Relaxed structures from a DFT study of C on S's site in free-standing monolayer WS2 (2H) under 4% biaxial tension

They can include metastable forms and reference structures, such as a clean host or a free molecule. Learned potentials proposed many of the starting structures, and made any amorphous part.

A slab (CS71W36, charge +2), relaxed in r2SCAN+rVV10:
108
Lattice="19.7807 0 0 -9.8903 17.1306 0 0 0 19" pbc="T T F"
S -0.001 1.918 7.957
S 3.34 1.919 7.952
S 6.609 1.916 7.996
S 9.889 1.918 8.009
S 13.17 1.916 7.996
S 16.438 1.919 7.952
S -1.673 4.81 7.952
S 1.672 4.81 7.952
S 4.955 4.779 7.997
S 8.245 4.774 8.009
S 11.534 4.774 8.009
S 14.824 4.779 7.997
S -3.305 7.643 7.996
S -0.001 7.641 7.992
S 3.303 7.643 7.996
S 6.595 7.63 8.009
S 9.889 7.627 8.013
S 13.183 7.63 8.009
S -4.947 10.482 8.009
S -1.65 10.487 8.005
S 1.648 10.487 8.005
S 4.945 10.482 8.009
S 8.24 10.478 8.009
S 11.539 10.478 8.009
S -6.586 13.324 7.996
S -3.295 13.335 8.005
S -0.001 13.338 8.008
S 3.293 13.335 8.005
S 6.584 13.324 7.996
S 9.889 13.324 7.997
S -8.223 16.153 7.952
S -4.935 16.186 7.991
S -1.646 16.192 8.005
S 1.644 16.192 8.005
S 4.933 16.186 7.991
S 8.221 16.153 7.952
W 1.698 2.898 9.438
W 18.081 2.898 9.438
W 9.889 17.086 9.438
W 3.292 0.016 9.489
W 6.595 0.015 9.518
W 9.889 0.013 9.526
W 13.184 0.015 9.518
W 16.487 0.016 9.489
W 4.956 2.863 9.502
W 8.241 2.869 9.526
W 11.538 2.869 9.526
W 14.823 2.863 9.502
W -3.298 5.737 9.502
W -0.001 5.72 9.489
W 3.296 5.737 9.502
W 6.596 5.726 9.524
W 9.889 5.723 9.53
W 13.183 5.726 9.524
W -4.946 8.58 9.526
W -1.652 8.581 9.518
W 1.65 8.581 9.518
W 4.944 8.58 9.526
W 8.24 8.579 9.53
W 11.538 8.579 9.53
W -6.594 11.434 9.526
W -3.297 11.435 9.526
W -0.001 11.434 9.525
W 3.295 11.435 9.526
W 6.592 11.434 9.526
W 9.889 11.43 9.524
W -8.233 14.282 9.502
W -4.946 14.287 9.518
W -1.65 14.29 9.525
W 1.648 14.29 9.525
W 4.944 14.287 9.518
W 8.231 14.282 9.502
C -0.001 1.918 10.114
S 3.266 1.92 11.005
S 6.587 1.914 11.039
S 9.889 1.916 11.045
S 13.192 1.914 11.039
S 16.513 1.92 11.005
S -1.637 4.745 11.005
S 1.635 4.745 11.006
S 4.938 4.768 11.027
S 8.239 4.771 11.046
S 11.54 4.771 11.046
S 14.841 4.768 11.027
S -3.293 7.624 11.04
S -0.001 7.611 11.024
S 3.291 7.624 11.04
S 6.591 7.626 11.046
S 9.889 7.627 11.048
S 13.188 7.626 11.046
S -4.945 10.483 11.045
S -1.648 10.479 11.042
S 1.646 10.479 11.042
S 4.943 10.483 11.045
S 8.241 10.484 11.046
S 11.538 10.484 11.046
S -6.595 13.344 11.039
S -3.3 13.341 11.042
S -0.001 13.338 11.043
S 3.298 13.341 11.042
S 6.593 13.344 11.039
S 9.889 13.345 11.027
S -8.261 16.217 11.005
S -4.961 16.201 11.023
S -1.653 16.194 11.042
S 1.651 16.193 11.042
S 4.959 16.201 11.023
S 8.259 16.217 11.005

A slab (CS71W36, charge +2), relaxed in r2SCAN+rVV10:
108
Lattice="19.7807 0 0 -9.8903 17.1306 0 0 0 19" pbc="T T F"
S 0 1.903 7.957
S 3.341 1.905 7.953
S 6.61 1.902 7.996
S 9.891 1.903 8.009
S 13.171 1.902 7.996
S 16.44 1.905 7.953
S -1.672 4.796 7.953
S 1.673 4.795 7.953
S 4.957 4.765 7.997
S 8.246 4.759 8.009
S 11.535 4.759 8.009
S 14.824 4.764 7.997
S -3.304 7.628 7.996
S 0 7.626 7.992
S 3.304 7.628 7.996
S 6.597 7.616 8.009
S 9.89 7.613 8.013
S 13.184 7.615 8.009
S -4.945 10.468 8.009
S -1.649 10.472 8.005
S 1.65 10.472 8.005
S 4.946 10.468 8.009
S 8.241 10.464 8.009
S 11.54 10.464 8.008
S -6.584 13.31 7.996
S -3.294 13.321 8.005
S 0 13.323 8.008
S 3.294 13.32 8.005
S 6.585 13.31 7.996
S 9.89 13.31 7.997
S -8.221 16.139 7.952
S 8.222 16.139 7.952
S -4.934 16.172 7.991
S -1.644 16.177 8.005
S 1.645 16.177 8.005
S 4.934 16.172 7.991
W 1.698 2.883 9.439
W 18.083 2.884 9.439
W 9.89 17.072 9.439
W 3.293 0.002 9.489
W 6.596 0.001 9.518
W 9.891 -0.001 9.526
W 13.185 0.001 9.518
W 16.488 0.002 9.489
W 4.957 2.849 9.502
W 14.825 2.849 9.503
W 8.243 2.854 9.526
W 11.539 2.854 9.526
W -3.297 5.723 9.503
W 0 5.705 9.489
W 3.298 5.722 9.503
W 6.597 5.712 9.524
W 9.89 5.709 9.53
W 13.184 5.712 9.524
W -4.945 8.565 9.526
W -1.651 8.566 9.518
W 1.651 8.566 9.518
W 4.945 8.565 9.526
W 8.242 8.565 9.53
W 11.539 8.565 9.529
W -6.593 11.42 9.526
W -3.296 11.42 9.526
W 0 11.419 9.525
W 3.296 11.42 9.526
W 6.593 11.42 9.526
W 9.89 11.416 9.524
W -8.231 14.268 9.502
W -4.945 14.272 9.517
W -1.649 14.275 9.524
W 1.649 14.275 9.524
W 4.945 14.272 9.518
W 8.232 14.268 9.502
C 0 1.903 10.115
S 3.267 1.906 11.005
S 6.588 1.9 11.039
S 9.891 1.902 11.045
S 13.193 1.9 11.039
S 16.514 1.906 11.006
S -1.636 4.731 11.005
S 1.637 4.731 11.006
S 4.939 4.754 11.027
S 8.24 4.757 11.046
S 11.541 4.757 11.046
S 14.842 4.754 11.027
S -3.291 7.61 11.04
S 0 7.597 11.024
S 3.292 7.61 11.04
S 6.592 7.612 11.046
S 9.891 7.613 11.048
S 13.189 7.612 11.046
S -4.944 10.469 11.044
S -1.647 10.465 11.042
S 1.647 10.465 11.042
S 4.944 10.469 11.045
S 8.242 10.47 11.046
S 11.539 10.47 11.046
S -6.594 13.33 11.039
S -3.299 13.326 11.041
S 0 13.323 11.043
S 3.299 13.326 11.042
S 6.594 13.33 11.039
S 9.891 13.331 11.027
S -8.259 16.202 11.005
S -4.959 16.187 11.023
S -1.652 16.179 11.042
S 1.652 16.179 11.042
S 4.96 16.186 11.023
S 8.26 16.202 11.005

A slab (CS71W36, charge +1, net moment 1 μB), relaxed in r2SCAN+rVV10:
108
Lattice="19.7807 0 0 -9.8903 17.1306 0 0 0 19" pbc="T T F"
S 0.001 1.903 7.917
S 3.326 1.898 8
S 6.604 1.901 8.033
S 9.891 1.904 8.043
S 13.177 1.901 8.033
S 16.455 1.898 8.001
S -1.658 4.786 8.001
S 1.659 4.786 8
S 4.948 4.759 8.033
S 8.243 4.759 8.042
S 11.538 4.759 8.043
S 14.834 4.759 8.033
S -3.3 7.623 8.033
S 0 7.629 8.026
S 3.3 7.623 8.033
S 6.595 7.614 8.043
S 9.891 7.613 8.046
S 13.187 7.614 8.043
S -4.946 10.468 8.043
S -1.649 10.472 8.039
S 1.65 10.472 8.039
S 4.946 10.468 8.043
S 8.242 10.467 8.043
S 11.539 10.467 8.043
S -6.586 13.315 8.033
S -3.293 13.32 8.039
S 0 13.323 8.041
S 3.294 13.32 8.039
S 6.587 13.315 8.033
S 9.89 13.321 8.033
S -8.223 16.156 8
S -4.931 16.171 8.026
S -1.644 16.177 8.039
S 1.645 16.177 8.039
S 4.932 16.171 8.027
S 8.223 16.156 8.001
W 4.947 2.846 9.541
W 14.834 2.846 9.542
W 1.654 2.858 9.487
W 18.128 2.857 9.487
W -3.29 5.715 9.542
W 0 5.714 9.533
W 3.291 5.715 9.541
W -8.234 14.278 9.541
W 8.234 14.278 9.541
W -6.59 17.128 9.532
W 6.59 17.128 9.533
W 9.891 17.124 9.487
W 6.596 -0.001 9.555
W 9.891 0 9.561
W 13.185 -0.001 9.555
W 8.241 2.854 9.561
W 11.54 2.854 9.562
W 6.593 5.709 9.559
W 9.891 5.709 9.564
W 13.189 5.709 9.559
W -4.944 8.564 9.562
W -1.649 8.567 9.555
W 1.649 8.567 9.555
W 4.944 8.564 9.562
W 8.242 8.565 9.564
W 11.54 8.565 9.564
W -6.593 11.421 9.562
W -3.296 11.42 9.561
W 0 11.42 9.561
W 3.297 11.42 9.562
W 6.594 11.421 9.562
W 9.891 11.422 9.559
W -4.943 14.273 9.555
W -1.648 14.275 9.56
W 1.648 14.275 9.561
W 4.943 14.273 9.555
C 0.001 1.903 10.26
S 3.264 1.9 11.045
S 16.518 1.9 11.046
S -1.628 4.73 11.046
S 1.629 4.731 11.045
S -8.256 16.209 11.045
S 8.256 16.209 11.045
S 6.586 1.9 11.076
S 9.891 1.903 11.082
S 13.195 1.9 11.076
S 4.933 4.751 11.067
S 8.239 4.757 11.082
S 11.543 4.757 11.082
S 14.848 4.751 11.067
S -3.29 7.608 11.076
S 0 7.605 11.067
S 3.291 7.608 11.076
S 6.591 7.611 11.082
S 9.891 7.613 11.083
S 13.19 7.611 11.082
S -4.945 10.468 11.082
S -1.647 10.466 11.08
S 1.648 10.466 11.08
S 4.945 10.468 11.082
S 8.243 10.472 11.082
S 11.538 10.472 11.082
S -6.594 13.332 11.076
S -3.298 13.325 11.08
S 0 13.323 11.08
S 3.298 13.325 11.08
S 6.595 13.332 11.076
S 9.891 13.338 11.067
S -4.951 16.182 11.067
S -1.65 16.179 11.08
S 1.65 16.179 11.08
S 4.952 16.182 11.068

A slab (CS71W36), relaxed in r2SCAN+rVV10:
108
Lattice="19.7807 0 0 -9.8903 17.1306 0 0 0 19" pbc="T T F"
S 0.001 1.903 7.894
S 3.318 1.894 8.029
S 16.464 1.894 8.029
S -1.65 4.781 8.029
S 1.651 4.781 8.029
S 0.001 7.632 8.046
S -8.223 16.165 8.029
S -4.928 16.169 8.046
S 4.929 16.169 8.046
S 8.223 16.165 8.029
S 6.603 1.9 8.055
S 9.891 1.903 8.061
S 13.179 1.9 8.055
S 4.944 4.757 8.053
S 8.243 4.758 8.061
S 11.539 4.758 8.061
S 14.838 4.757 8.054
S -3.298 7.622 8.055
S 3.299 7.623 8.055
S 6.594 7.613 8.061
S 9.891 7.613 8.063
S 13.188 7.613 8.061
S -4.945 10.468 8.061
S -1.648 10.474 8.057
S 1.649 10.474 8.057
S 4.946 10.468 8.061
S 8.243 10.468 8.061
S 11.539 10.468 8.061
S -6.586 13.318 8.055
S -3.291 13.32 8.057
S 0.001 13.323 8.058
S 3.293 13.32 8.057
S 6.587 13.318 8.055
S 9.891 13.325 8.053
S -1.642 16.176 8.057
S 1.644 16.176 8.057
W 0 0.03 9.514
W -1.622 2.84 9.514
W 1.623 2.84 9.514
W 9.891 -0.001 9.582
W 4.943 2.844 9.563
W 14.839 2.844 9.564
W 8.242 2.854 9.582
W 11.54 2.854 9.582
W -3.286 5.713 9.564
W 0.001 5.721 9.557
W 3.287 5.713 9.563
W 6.59 5.707 9.58
W 9.891 5.709 9.584
W 13.192 5.708 9.58
W -4.943 8.565 9.582
W -1.647 8.57 9.576
W 1.648 8.57 9.576
W 4.945 8.565 9.582
W 8.242 8.565 9.584
W 11.54 8.566 9.584
W -6.592 11.421 9.582
W -3.295 11.421 9.582
W 0.001 11.422 9.581
W 3.297 11.42 9.582
W 6.593 11.421 9.582
W 9.891 11.425 9.58
W -8.234 14.283 9.563
W -4.94 14.273 9.576
W -1.647 14.274 9.581
W 1.648 14.274 9.581
W 4.941 14.273 9.576
W 8.235 14.283 9.564
W -6.584 17.125 9.557
W -3.292 17.127 9.576
W 3.293 17.127 9.576
W 6.585 17.125 9.558
C 0.001 1.903 10.347
S 3.262 1.897 11.067
S 6.587 1.899 11.098
S 9.891 1.903 11.105
S 13.195 1.899 11.098
S 16.52 1.897 11.068
S -1.624 4.731 11.067
S 1.626 4.731 11.067
S 4.931 4.75 11.09
S 14.851 4.75 11.09
S 8.238 4.757 11.104
S 11.543 4.757 11.104
S -3.289 7.609 11.098
S 0.001 7.613 11.093
S 3.29 7.609 11.097
S 6.591 7.61 11.104
S 9.891 7.613 11.106
S 13.191 7.611 11.104
S -4.944 10.469 11.105
S -1.647 10.469 11.103
S 1.648 10.469 11.103
S 4.945 10.469 11.105
S 8.243 10.473 11.104
S 11.538 10.473 11.104
S -6.593 13.331 11.097
S -3.295 13.324 11.103
S 0.001 13.323 11.104
S 3.296 13.324 11.103
S 6.594 13.331 11.098
S 9.891 13.34 11.09
S -8.254 16.213 11.067
S -4.945 16.179 11.093
S -1.648 16.178 11.103
S 1.649 16.177 11.103
S 4.946 16.179 11.093
S 8.255 16.212 11.067

A slab (CS71W36, net moment 2 μB), relaxed in r2SCAN+rVV10:
108
Lattice="19.7807 0 0 -9.8903 17.1306 0 0 0 19" pbc="T T F"
S 0 1.903 7.884
S 3.303 1.899 8.041
S 16.479 1.899 8.042
S -1.647 4.765 8.041
S 1.648 4.765 8.041
S -8.236 16.176 8.042
S 8.236 16.176 8.042
S 6.595 1.901 8.068
S 9.891 1.902 8.076
S 13.187 1.901 8.068
S 4.944 4.757 8.064
S 8.242 4.756 8.076
S 11.54 4.756 8.076
S 14.838 4.757 8.064
S -3.294 7.615 8.068
S 0.001 7.62 8.061
S 3.296 7.615 8.068
S 6.592 7.614 8.076
S 9.891 7.613 8.078
S 13.19 7.614 8.077
S -4.944 10.469 8.077
S -1.647 10.47 8.075
S 1.649 10.47 8.075
S 4.945 10.469 8.077
S 8.241 10.47 8.077
S 11.541 10.47 8.077
S -6.591 13.324 8.068
S -3.295 13.323 8.075
S 0.001 13.324 8.076
S 3.296 13.323 8.075
S 6.592 13.324 8.069
S 9.891 13.325 8.065
S -4.939 16.175 8.061
S -1.646 16.177 8.075
S 1.648 16.177 8.075
S 4.94 16.175 8.062
W 0 0.074 9.527
W -1.584 2.818 9.526
W 1.585 2.818 9.526
W 3.293 0.002 9.568
W 6.59 -0.002 9.589
W 9.891 -0.001 9.595
W 13.192 -0.002 9.59
W 16.488 0.002 9.569
W 4.937 2.852 9.575
W 8.239 2.851 9.594
W 11.544 2.851 9.594
W 14.845 2.852 9.576
W -3.29 5.704 9.576
W 0.001 5.706 9.567
W 3.291 5.704 9.575
W 6.589 5.707 9.591
W 9.891 5.708 9.596
W 13.193 5.707 9.591
W -4.939 8.563 9.594
W -1.645 8.562 9.589
W 1.646 8.562 9.589
W 4.94 8.563 9.594
W 8.241 8.566 9.596
W 11.541 8.566 9.596
W -6.591 11.426 9.595
W -3.295 11.421 9.595
W 0.001 11.42 9.595
W 3.297 11.421 9.596
W 6.593 11.426 9.595
W 9.891 11.426 9.592
W -8.244 14.284 9.576
W -4.945 14.279 9.589
W -1.648 14.275 9.595
W 1.649 14.275 9.595
W 4.947 14.279 9.59
W 8.245 14.284 9.576
C 0 1.903 10.504
S 3.244 1.906 11.079
S 6.578 1.901 11.108
S 9.891 1.902 11.114
S 13.204 1.901 11.108
S 16.539 1.905 11.08
S -1.622 4.711 11.079
S 1.624 4.711 11.079
S 4.93 4.749 11.1
S 14.852 4.749 11.101
S 8.238 4.755 11.112
S 11.544 4.755 11.112
S -3.286 7.6 11.108
S 0.001 7.598 11.103
S 3.288 7.6 11.108
S 6.589 7.61 11.112
S 9.891 7.613 11.115
S 13.193 7.61 11.113
S -4.943 10.469 11.114
S -1.647 10.464 11.113
S 1.648 10.464 11.113
S 4.945 10.469 11.114
S 8.243 10.474 11.113
S 11.54 10.474 11.113
S -6.599 13.338 11.109
S -3.299 13.327 11.113
S 0 13.323 11.116
S 3.3 13.327 11.113
S 6.6 13.338 11.109
S 9.891 13.341 11.101
S -8.27 16.225 11.079
S -4.958 16.186 11.103
S -1.652 16.18 11.113
S 1.653 16.18 11.113
S 4.959 16.186 11.104
S 8.271 16.224 11.08

A slab (CS71W36), relaxed in HSE06:
108
Lattice="19.7116 0 0 -9.8558 17.0708 0 0 0 19" pbc="T T F"
S 0 1.897 7.935
S 3.32 1.894 7.988
S 6.584 1.894 8.02
S 9.856 1.896 8.029
S 13.128 1.894 8.02
S 16.392 1.894 7.988
S 4.934 4.745 8.021
S 8.215 4.743 8.029
S 11.496 4.743 8.029
S 14.777 4.745 8.022
S -1.658 4.773 7.988
S 1.658 4.774 7.988
S -3.29 7.599 8.02
S 0 7.603 8.014
S 3.29 7.6 8.02
S 6.573 7.588 8.029
S 9.856 7.587 8.032
S 13.139 7.588 8.029
S -4.928 10.432 8.029
S -1.643 10.437 8.025
S 1.643 10.437 8.025
S 4.928 10.432 8.029
S 8.213 10.43 8.029
S 11.499 10.43 8.029
S -6.562 13.267 8.02
S -3.281 13.274 8.025
S 0 13.277 8.027
S 3.281 13.274 8.025
S 6.562 13.267 8.02
S 9.856 13.27 8.021
S -8.193 16.094 7.988
S -4.914 16.114 8.015
S -1.638 16.12 8.025
S 1.638 16.12 8.025
S 4.914 16.114 8.014
S 8.193 16.093 7.987
W 6.575 -0.001 9.539
W 9.856 -0.002 9.545
W 13.137 -0.001 9.539
W 16.423 -0.002 9.516
W 4.934 2.837 9.526
W 8.214 2.844 9.545
W 11.498 2.844 9.545
W 14.778 2.837 9.526
W 1.662 2.856 9.472
W 18.05 2.856 9.472
W -3.281 5.699 9.526
W 0 5.693 9.517
W 3.281 5.7 9.526
W 6.571 5.691 9.543
W 9.856 5.689 9.548
W 13.14 5.691 9.543
W -4.927 8.536 9.545
W -1.644 8.54 9.539
W 1.644 8.54 9.538
W 4.928 8.536 9.545
W 8.213 8.536 9.548
W 11.499 8.536 9.548
W -6.57 11.38 9.545
W -3.284 11.381 9.545
W 0 11.381 9.544
W 3.284 11.381 9.545
W 6.57 11.38 9.545
W 9.856 11.379 9.543
W -8.203 14.225 9.526
W -4.925 14.222 9.539
W -1.642 14.225 9.544
W 1.642 14.225 9.544
W 4.925 14.222 9.539
W 8.203 14.224 9.526
W 9.856 17.048 9.472
W -6.568 17.069 9.517
C 0.001 1.896 10.218
S 3.259 1.895 11.028
S 16.453 1.895 11.028
S -1.628 4.719 11.028
S 1.629 4.72 11.028
S 4.919 4.737 11.048
S 14.792 4.737 11.048
S 0 7.581 11.047
S 9.856 13.287 11.048
S -8.225 16.146 11.028
S -4.933 16.126 11.047
S 4.933 16.125 11.047
S 8.225 16.145 11.028
S 6.567 1.893 11.058
S 9.856 1.895 11.063
S 13.145 1.893 11.058
S 8.211 4.741 11.063
S 11.501 4.741 11.064
S -3.28 7.585 11.058
S 3.28 7.586 11.058
S 6.569 7.585 11.063
S 9.856 7.587 11.065
S 13.143 7.585 11.064
S -4.927 10.433 11.063
S -1.641 10.431 11.061
S 1.642 10.431 11.061
S 4.927 10.433 11.063
S 8.214 10.434 11.063
S 11.498 10.434 11.064
S -6.569 13.282 11.058
S -3.285 13.278 11.061
S 0 13.277 11.062
S 3.285 13.278 11.061
S 6.569 13.282 11.058
S -1.644 16.122 11.061
S 1.644 16.122 11.061

A slab (CS71W36, charge -1, net moment 1 μB), relaxed in r2SCAN+rVV10:
108
Lattice="19.7807 0 0 -9.8903 17.1306 0 0 0 19" pbc="T T F"
S 0 1.903 7.878
S 3.301 1.898 8.047
S 16.481 1.898 8.048
S -1.645 4.764 8.048
S 1.647 4.764 8.047
S -8.236 16.177 8.047
S 8.236 16.177 8.048
S 6.596 1.9 8.071
S 9.891 1.902 8.079
S 13.186 1.9 8.072
S 4.944 4.757 8.067
S 8.242 4.756 8.079
S 11.54 4.756 8.079
S 14.838 4.757 8.068
S -3.294 7.616 8.071
S 0.001 7.621 8.064
S 3.296 7.616 8.071
S 6.592 7.614 8.079
S 9.891 7.613 8.081
S 13.19 7.614 8.079
S -4.943 10.469 8.078
S -1.647 10.471 8.077
S 1.649 10.471 8.077
S 4.944 10.469 8.079
S 8.241 10.47 8.079
S 11.541 10.47 8.079
S -6.59 13.323 8.071
S -3.294 13.323 8.077
S 0.001 13.323 8.078
S 3.295 13.323 8.077
S 6.591 13.324 8.072
S 9.891 13.325 8.068
S -4.938 16.175 8.063
S -1.646 16.177 8.077
S 1.647 16.177 8.077
S 4.939 16.175 8.065
W 0 0.082 9.534
W -1.576 2.814 9.534
W 1.578 2.813 9.534
W 3.296 0 9.574
W 9.891 -0.001 9.6
W 16.486 0 9.575
W 4.938 2.851 9.58
W 8.24 2.851 9.598
W 11.543 2.851 9.599
W 14.844 2.851 9.581
W -3.289 5.704 9.581
W 0.001 5.708 9.574
W 3.291 5.705 9.58
W 6.589 5.707 9.596
W 9.891 5.708 9.601
W 13.193 5.707 9.596
W -4.94 8.564 9.599
W -1.645 8.563 9.594
W 1.646 8.563 9.594
W 4.941 8.564 9.599
W 8.241 8.566 9.601
W 11.541 8.566 9.601
W -6.591 11.424 9.599
W -3.295 11.421 9.6
W 0.001 11.421 9.6
W 3.296 11.421 9.6
W 6.592 11.424 9.599
W 9.891 11.426 9.596
W -8.243 14.284 9.58
W -4.945 14.278 9.594
W -1.647 14.275 9.6
W 1.649 14.275 9.6
W 4.946 14.278 9.595
W 8.244 14.284 9.581
W -3.299 17.129 9.594
W 3.3 17.129 9.594
C 0.001 1.903 10.512
S 3.246 1.905 11.085
S 6.58 1.901 11.114
S 9.891 1.902 11.121
S 13.202 1.901 11.115
S 16.537 1.905 11.086
S -1.623 4.712 11.086
S 1.625 4.712 11.085
S 4.931 4.749 11.107
S 14.852 4.749 11.107
S 8.238 4.755 11.119
S 11.544 4.755 11.119
S -3.287 7.602 11.114
S 0.001 7.601 11.11
S 3.289 7.602 11.114
S 6.589 7.61 11.119
S 9.891 7.613 11.122
S 13.193 7.61 11.119
S -4.944 10.469 11.121
S -1.647 10.465 11.12
S 1.648 10.465 11.12
S 4.945 10.469 11.121
S 8.243 10.474 11.12
S 11.539 10.474 11.119
S -6.599 13.337 11.114
S -3.299 13.326 11.119
S 0 13.323 11.122
S 3.299 13.326 11.12
S 6.6 13.337 11.115
S 9.891 13.341 11.107
S -8.269 16.223 11.086
S -4.955 16.185 11.11
S -1.651 16.179 11.119
S 1.652 16.179 11.12
S 4.956 16.185 11.111
S 8.27 16.223 11.086

A slab (CS71W36, charge -1, net moment 1 μB), relaxed in HSE06:
108
Lattice="19.7116 0 0 -9.8558 17.0708 0 0 0 19" pbc="T T F"
S 0.001 1.896 7.887
S 3.29 1.892 8.048
S 16.422 1.891 8.047
S -1.64 4.749 8.047
S 1.64 4.749 8.048
S -8.206 16.121 8.048
S 8.206 16.12 8.048
S 6.572 1.894 8.073
S 9.856 1.896 8.08
S 13.14 1.894 8.073
S 4.927 4.741 8.069
S 8.213 4.74 8.08
S 11.499 4.74 8.08
S 14.785 4.741 8.069
S -3.284 7.589 8.073
S 0 7.595 8.065
S 3.284 7.589 8.073
S 6.569 7.588 8.08
S 9.856 7.587 8.082
S 13.143 7.587 8.08
S -4.927 10.432 8.08
S -1.642 10.434 8.078
S 1.642 10.434 8.078
S 4.927 10.433 8.08
S 8.212 10.433 8.08
S 11.5 10.433 8.08
S -6.568 13.277 8.073
S -3.283 13.276 8.078
S 0 13.277 8.079
S 3.283 13.276 8.078
S 6.568 13.277 8.072
S 9.856 13.278 8.069
S -4.921 16.119 8.065
S -1.641 16.121 8.078
S 1.641 16.121 8.078
S 4.921 16.118 8.065
W 0 0.078 9.529
W -1.575 2.806 9.527
W 1.575 2.806 9.53
W 3.284 0.001 9.57
W 6.568 -0.001 9.59
W 9.856 -0.001 9.596
W 13.144 -0.001 9.59
W 16.427 0.001 9.57
W 4.92 2.843 9.577
W 8.211 2.842 9.595
W 11.502 2.842 9.595
W 14.793 2.843 9.577
W -3.279 5.684 9.577
W 0 5.689 9.57
W 3.28 5.685 9.577
W 6.566 5.688 9.593
W 9.856 5.689 9.597
W 13.146 5.687 9.592
W -4.923 8.534 9.595
W -1.64 8.533 9.59
W 1.64 8.534 9.59
W 4.924 8.535 9.595
W 8.212 8.536 9.597
W 11.5 8.536 9.597
W -6.569 11.384 9.595
W -3.284 11.381 9.596
W 0 11.381 9.596
W 3.285 11.381 9.596
W 6.569 11.385 9.595
W 9.856 11.386 9.593
W -8.215 14.234 9.577
W -4.928 14.229 9.591
W -1.642 14.225 9.596
W 1.642 14.225 9.596
W 4.928 14.228 9.59
W 8.215 14.233 9.577
C 0.001 1.896 10.507
S 3.234 1.899 11.077
S 6.556 1.896 11.106
S 9.856 1.896 11.112
S 13.156 1.895 11.105
S 16.479 1.898 11.077
S -1.618 4.695 11.077
S 1.619 4.697 11.077
S 4.914 4.733 11.099
S 8.209 4.739 11.111
S 11.504 4.739 11.111
S 14.799 4.733 11.099
S -3.277 7.574 11.106
S 0 7.574 11.101
S 3.277 7.575 11.106
S 6.566 7.584 11.111
S 9.856 7.587 11.113
S 13.146 7.584 11.111
S -4.927 10.432 11.112
S -1.642 10.428 11.111
S 1.642 10.429 11.111
S 4.927 10.433 11.112
S 8.213 10.437 11.111
S 11.498 10.437 11.111
S -6.577 13.29 11.106
S -3.288 13.28 11.111
S 0 13.277 11.113
S 3.288 13.28 11.111
S 6.577 13.29 11.106
S 9.856 13.294 11.099
S -4.939 16.129 11.102
S -1.646 16.123 11.111
S 1.646 16.123 11.111
S 4.939 16.128 11.101
S -8.241 16.166 11.077
S 8.24 16.166 11.077

A slab (CS71W36, charge -2), relaxed in r2SCAN+rVV10:
108
Lattice="19.7807 0 0 -9.8903 17.1306 0 0 0 19" pbc="T T F"
S 0.002 1.909 7.855
S 3.287 1.908 8.079
S 6.594 1.898 8.092
S 9.892 1.898 8.1
S 13.19 1.898 8.092
S 16.496 1.909 8.08
S -1.648 4.748 8.08
S 1.649 4.748 8.079
S 4.949 4.76 8.087
S 8.243 4.754 8.099
S 11.539 4.754 8.099
S 14.833 4.761 8.087
S -3.292 7.616 8.092
S 0.001 7.609 8.09
S 3.294 7.616 8.092
S 6.591 7.616 8.099
S 9.891 7.612 8.1
S 13.192 7.616 8.099
S -4.939 10.471 8.099
S -1.645 10.469 8.101
S 1.647 10.469 8.101
S 4.942 10.471 8.099
S 8.238 10.469 8.1
S 11.545 10.469 8.1
S -6.588 13.325 8.092
S -3.295 13.326 8.102
S 0.001 13.324 8.102
S 3.298 13.326 8.102
S 6.591 13.325 8.092
S 9.892 13.314 8.087
S -8.255 16.182 8.085
S -4.952 16.182 8.092
S -1.649 16.177 8.101
S 1.652 16.177 8.102
S 4.956 16.183 8.092
S 8.259 16.182 8.084
W 3.283 0.008 9.603
W 6.587 -0.001 9.618
W 13.197 -0.001 9.618
W 16.502 0.009 9.603
W 0.001 0.149 9.579
W -1.528 2.786 9.571
W 1.533 2.788 9.57
W 8.24 2.848 9.619
W 11.543 2.848 9.619
W 4.945 2.861 9.604
W 14.836 2.863 9.604
W 0.001 5.697 9.601
W 3.304 5.708 9.604
W 6.591 5.708 9.615
W 9.891 5.707 9.62
W 13.191 5.709 9.616
W 16.477 5.71 9.605
W -4.936 8.567 9.619
W -1.643 8.56 9.617
W 1.645 8.56 9.617
W 4.939 8.566 9.619
W 8.241 8.565 9.62
W 11.542 8.565 9.62
W -6.585 11.426 9.62
W -3.293 11.421 9.622
W 0.001 11.42 9.623
W 3.296 11.421 9.622
W 6.588 11.426 9.62
W 9.892 11.422 9.616
W -4.948 14.281 9.618
W -1.647 14.276 9.623
W 1.65 14.276 9.623
W 4.951 14.282 9.618
W 8.251 14.261 9.606
W 11.533 14.262 9.606
W 0.001 17.128 9.622
C 0.001 1.905 10.598
S 3.244 1.919 11.114
S 6.58 1.902 11.138
S 9.891 1.9 11.141
S 13.203 1.902 11.138
S 16.539 1.921 11.114
S -1.633 4.705 11.111
S 1.635 4.705 11.112
S 4.938 4.754 11.129
S 8.239 4.755 11.138
S 11.543 4.755 11.138
S 14.844 4.755 11.13
S -3.288 7.603 11.139
S 0.001 7.592 11.134
S 3.29 7.603 11.138
S 6.59 7.612 11.138
S 9.891 7.612 11.14
S 13.193 7.613 11.138
S -4.941 10.47 11.143
S -1.645 10.463 11.142
S 1.648 10.463 11.142
S 4.943 10.469 11.142
S 8.241 10.471 11.138
S 11.543 10.471 11.138
S -6.598 13.334 11.14
S -3.299 13.328 11.141
S 0.001 13.324 11.145
S 3.302 13.328 11.141
S 6.6 13.334 11.14
S 9.892 13.327 11.132
S -8.283 16.213 11.112
S -4.965 16.19 11.135
S -1.653 16.18 11.142
S 1.656 16.18 11.142
S 4.969 16.191 11.135
S 8.287 16.213 11.112
